Relaxed surfaces of Na6MgZr3Si2P4O24 (P1)

Miller indices refer to the conventional cell with roughly a = 9.0 Å, b = 9.0 Å, c = 9.0 Å, alpha = 90.4°, beta = 119.9°, gamma = 119.7°. A slab's termination, or an adsorbate's site, needn't be the most stable one. Unless it was free, the lattice is the bulk crystal's, which may come from another functional.

A (-111) slab (2 Mg, 12 Na, 48 O, 8 P, 4 Si and 6 Zr atoms), relaxed in r2SCAN+rVV10 with the first 33 atoms held:
80
Lattice="9.0089 0 0 0.0168 9.0453 0 0 0 27.5019" pbc="T T F"
O 6.294 0.918 11.531
O 5.516 3.628 11.555
O 8.147 8.161 11.562
Zr 4.536 1.867 11.806
Zr 0.062 6.359 11.792
P 1.371 3.288 12.392
P 3.162 7.78 12.43
O 2.889 3.038 12.451
O 3.452 0.229 12.633
Na 7.525 2.801 12.572
O 1.648 7.583 12.626
O 1.149 4.78 12.74
Na 6.177 7.456 12.879
O 3.943 6.885 13.375
O 0.751 2.39 13.515
Na 9.024 9.002 13.701
Na 4.553 4.576 13.801
O 5.075 2.095 13.901
O 8.388 6.635 13.853
Na 2.848 1.419 14.541
O 7.377 1.482 14.649
O 7.933 4.252 14.569
Na 1.786 6.262 14.614
O 5.604 8.772 14.682
O 6.164 6.006 14.818
P 5.881 1.187 14.88
P 7.642 5.733 14.879
Zr 8.994 2.656 15.523
Mg 4.524 7.162 15.519
O 2.735 8.125 15.733
O 3.562 5.368 15.77
O 0.834 0.85 15.853
O 1.689 3.549 16.019
O 4.094 1.929 7.533
O 0.519 6.547 7.622
Na 7.683 5.193 7.893
O 0.889 4.221 8.427
Na 0.749 8.592 8.424
O 3.434 8.703 8.398
P 3.252 1.226 8.538
Na 6.102 1.847 8.485
O 2.841 5.907 8.498
O 1.76 1.502 8.598
P 1.315 5.665 8.563
Mg 0.171 2.573 9.315
Zr 4.384 7.091 9.257
O 8.074 0.822 9.443
O 7.292 3.528 9.469
O 5.534 5.444 9.496
O 6.097 8.135 9.699
O 3.868 1.537 9.982
O 0.915 6.158 10.034
Si 6.418 4.46 10.444
Si 7.217 9.035 10.495
O 3.544 7.365 11.005
O 0.657 2.898 11.146
O 7.385 5.349 11.45
O 8.293 6.097 16.243
O 5.48 1.686 16.295
Si 2.692 4.554 16.845
Si 1.884 8.992 16.759
O 8.204 2.937 17.364
O 5.186 7.377 17.396
O 2.857 0.944 17.659
O 1.702 5.444 17.842
O 3.607 3.646 17.893
O 1.076 8.118 17.886
Zr 4.657 1.856 18.03
Zr 8.897 6.485 18.045
Na 5.41 5.116 18.451
Na 1.428 2.498 18.661
Na 3.091 7.197 18.735
O 7.334 7.649 18.682
P 5.786 7.804 18.746
O 6.198 3.034 18.847
P 7.726 3.327 18.808
O 7.841 4.887 18.87
O 5.442 0.269 18.991
O 8.564 2.65 19.824
O 5.14 6.95 19.808

A (100) slab (2 Mg, 12 Na, 48 O, 8 P, 4 Si and 6 Zr atoms), relaxed in r2SCAN+rVV10 with the first 30 atoms held:
80
Lattice="8.9712 0 0 0.1077 8.9581 0 0 0 27.68" pbc="T T F"
O 2.542 1.122 11.615
O 1.1 8.144 11.62
O 3.586 3.714 11.671
Zr 4.552 1.771 11.954
Zr 0.137 6.285 11.96
P 5.932 7.467 12.446
O 7.942 4.745 12.536
O 7.483 7.622 12.511
O 5.393 8.92 12.459
O 6.088 2.96 12.568
Si 7.714 3.11 12.579
Na 1.659 2.874 13.119
O 5.496 6.706 13.714
O 8.477 2.37 13.752
Na 4.573 4.464 13.791
Na 8.963 0.084 13.889
O 3.793 2.183 13.945
O 0.715 6.494 13.895
Na 7.549 5.809 14.741
O 3.097 6.023 15.021
O 1.766 1.229 15.083
O 1.342 4.124 15.109
Si 1.495 5.709 15.096
P 3.274 1.389 15.157
O 4.026 8.944 15.188
Mg 0.11 2.604 15.698
Zr 4.668 7.107 15.691
O 8.168 0.716 16.044
O 5.561 5.166 16.039
O 6.677 7.747 16.061
O 4.893 1.921 7.595
O 8.294 6.511 7.564
Na 4.776 4.077 7.776
Na 3.195 0.55 8.075
O 7.431 1.5 8.614
O 8.308 4.211 8.64
Si 5.785 1.203 8.695
O 6.217 5.569 8.743
P 7.759 5.678 8.67
Na 8.157 8.324 8.835
O 5.686 8.564 8.773
Zr 8.973 2.492 9.39
Mg 4.802 7.004 9.52
O 1.099 0.652 9.563
O 3.67 5.187 9.613
O 1.977 3.331 9.707
O 3.131 8.14 10.031
O 8.243 6.255 10.061
O 5.303 1.867 10.164
P 2.755 4.379 10.517
Na 5.85 4.455 10.716
P 2.054 8.953 10.718
O 8.345 2.565 11.181
O 1.734 5.229 11.315
O 5.458 6.642 11.292
O 7.589 3.783 16.35
O 3.734 2.176 16.415
O 0.868 6.377 16.477
Na 3.152 4.422 16.863
P 7.34 8.856 16.904
P 6.52 4.509 17.097
Na 1.205 0.228 17.193
O 6.105 0.747 17.577
O 1.032 2.449 17.628
O 3.914 6.974 17.585
O 5.628 3.649 18.048
O 7.141 5.575 18.054
O 8.153 8.195 18.054
Zr 4.507 1.85 18.186
Zr 0.191 6.345 18.252
O 3.421 0.328 18.836
P 1.459 3.095 18.936
O 3.061 3.186 18.911
O 0.995 4.605 18.894
O 1.678 7.513 19.007
Si 3.351 7.621 18.985
Na 5.248 5.468 19.57
O 1.012 2.404 20.184
O 4.011 7.075 20.29
Na 1.647 0.368 20.555

A (01-1) slab (2 Mg, 12 Na, 48 O, 8 P, 4 Si and 6 Zr atoms), relaxed in r2SCAN+rVV10 with the first 29 atoms held:
80
Lattice="8.99 0 0 -0.1244 8.9559 0 0 0 27.7965" pbc="T T F"
O 5.334 5.124 11.718
O 7.971 0.745 11.795
Zr 0.063 2.619 12.012
Zr 4.501 7.112 11.975
O 0.846 4.463 12.313
P 1.302 5.929 12.548
O 3.467 8.723 12.539
O 1.622 1.44 12.562
Si 3.253 1.382 12.56
O 2.852 5.843 12.656
Na 6.06 1.727 12.894
O 0.739 6.569 13.787
O 3.839 2.072 13.919
Na 4.476 4.463 13.877
O 5.109 6.841 13.901
Na -0.082 8.802 13.917
O 8.364 2.395 14.006
Na 2.838 7.227 14.799
O 6.214 3.017 15.063
O 5.517 0.192 15.221
O 7.431 7.496 15.18
Si 5.849 7.566 15.163
P 7.768 3.066 15.257
O 8.143 4.501 15.498
Zr 4.557 1.833 15.796
Mg 0.007 6.309 15.765
O 1.077 8.264 15.978
O 3.762 3.84 16.11
O 1.951 5.574 16.137
Na 2.296 1.159 7.114
O 0.591 2.52 7.521
O 3.753 7.06 7.55
Na 7.593 2.51 8.514
Na 3.92 5.029 8.635
O 2.958 2.997 8.668
Si 1.358 3.207 8.732
P 3.191 7.747 8.747
O 1.596 7.648 8.752
O 3.575 0.3 8.863
O 0.998 4.831 8.888
Mg 4.461 2.013 9.582
O 5.677 3.778 9.558
Zr 0.113 6.43 9.551
O 8.085 8.302 9.709
O 6.398 1.083 9.785
O 0.669 2.55 10.118
O 3.653 7.026 10.057
O 7.385 5.468 10.197
Na 1.487 0.347 10.377
P 7.194 0.089 10.598
P 6.345 4.447 10.765
O 0.904 6.8 11.333
O 6.144 8.042 11.309
O 4.037 2.1 11.405
O 7.121 3.414 11.613
O 8.169 2.132 16.433
O 5.105 6.818 16.441
O 2.995 0.893 16.644
Na 6.112 4.668 16.859
P 2.674 4.547 16.974
Na 7.746 8.679 17.14
P 1.811 8.871 17.171
O 1.688 3.515 17.604
O 5.499 2.19 17.713
O 8.247 6.549 17.713
O 0.963 0.658 18.126
O 2.548 7.837 18.068
Zr 8.937 2.596 18.204
O 3.453 5.175 18.184
Zr 4.531 7.017 18.262
O 5.38 8.812 18.623
O 7.888 4.133 18.696
P 5.916 1.337 18.953
O 7.481 1.302 18.983
Si 7.706 5.789 19.032
O 5.988 5.885 19.024
Na 0.674 7.713 19.619
Na 4.892 3.955 19.722
O 5.299 1.853 20.201
O 8.344 6.209 20.392

A (1-20) slab (3 Mg, 18 Na, 72 O, 12 P, 6 Si and 9 Zr atoms), relaxed in r2SCAN+rVV10 with the first 44 atoms held:
120
Lattice="8.9712 0 0 -0.0699 12.778 0 0 0 28.3925" pbc="T T F"
O 3.724 6.22 11.934
O 0.921 0.062 11.979
O 0.904 2.569 12.021
O 8.407 6.412 12.122
O 8.247 9.023 12.328
Mg 0.04 4.466 12.355
Zr 0.024 10.862 12.379
Na 1.589 7.046 12.625
P 1.358 1.33 12.74
O 6.018 7.596 12.711
O 2.909 1.265 12.895
Si 7.645 7.585 12.862
O 2.033 10.493 13.019
O 5.497 2.155 13.417
O 7.497 3.8 13.509
O 3.516 8.493 13.466
O 1.272 5.056 13.875
Na 3.23 3.318 14.122
P 2.711 9.654 14.119
O 0.819 1.316 14.193
Na 4.504 6.373 14.215
O 8.353 11.365 14.216
P 6.425 3.056 14.254
Na 5.721 9.485 14.279
Na 4.427 12.664 14.314
O 7.872 7.628 14.497
O 5.491 4.125 14.917
O 1.589 8.946 14.924
O 3.632 10.509 14.946
O 7.047 2.16 15.353
Si 1.425 5.068 15.46
O 6.2 11.47 15.459
Na 7.479 5.423 15.56
P 7.708 11.396 15.619
O 3.027 5.143 15.775
Zr 0.085 1.821 16.002
Zr 0.067 8.203 16.037
O 0.775 3.692 16.096
O 0.646 6.269 16.245
O 8.169 10.124 16.353
O 8.228 12.608 16.413
O 5.426 6.45 16.458
O 5.408 8.957 16.5
O 4.011 0.022 16.601
O 3.808 2.809 7.406
O 4.904 6.386 7.493
O 5.098 8.985 7.515
O 4.158 0.044 7.686
Zr 4.667 4.438 8.1
Mg 4.414 10.843 8.135
Si 3.313 1.338 8.167
P 5.536 7.682 8.166
O 7.026 7.512 8.307
Na 6.204 0.661 8.36
O 1.752 1.234 8.355
O 6.434 3.811 8.629
Na 7.788 9.566 8.861
O 0.887 8.547 8.968
O 2.883 10.233 9.13
O 7.897 1.888 9.266
O 5.955 11.3 9.323
Na 0.307 0.121 9.637
O 4.951 7.683 9.642
O 3.895 1.748 9.708
Na 1.187 2.994 9.675
Na 8.668 6.52 9.723
P 7.275 3.151 9.81
O 3.778 4.885 9.77
P 1.773 9.424 9.799
O 8.25 4.186 10.316
O 0.873 10.55 10.464
O 6.246 2.806 10.902
Si 5.887 11.417 10.931
O 1.671 5.084 11.042
O 2.441 8.605 10.957
Na 2.907 11.68 11.138
P 3.162 4.989 11.205
Zr 4.58 1.87 11.506
Zr 4.455 8.212 11.458
O 7.387 11.615 11.485
O 4.973 12.663 11.506
O 5.136 10.1 11.577
O 3.643 3.751 11.966
O 3.822 2.647 16.595
Mg 4.616 10.823 16.733
Zr 4.621 4.484 16.798
Na 6.172 0.651 17.021
O 1.629 1.209 17.22
Si 3.241 1.27 17.201
P 5.894 7.718 17.195
O 6.591 3.999 17.445
O 7.424 7.647 17.361
O 8.124 2.069 17.969
O 0.897 8.501 18.044
O 3.264 9.485 18.313
P 7.394 3.308 18.545
O 5.346 11.499 18.468
Na 1.38 3.326 18.587
O 5.379 7.7 18.663
Na 7.811 9.812 18.683
O 4.185 4.779 18.757
Na 8.772 12.599 18.796
O 3.534 1.471 18.868
Na 0.338 6.25 18.865
P 1.798 9.422 18.871
O 1.212 10.799 19.021
Na 3.177 11.914 19.208
O 8.325 4.223 19.259
O 6.346 2.628 19.524
O 2.016 5.067 19.926
Zr 4.132 8.422 20.018
Si 5.788 11.47 20.026
P 3.5 5.046 20.14
O 2.091 8.692 20.228
O 7.352 11.463 20.178
Zr 4.716 1.964 20.31
O 5.001 10.072 20.637
O 5.083 0.054 20.741
O 4.033 6.387 20.713
O 3.937 3.787 20.999
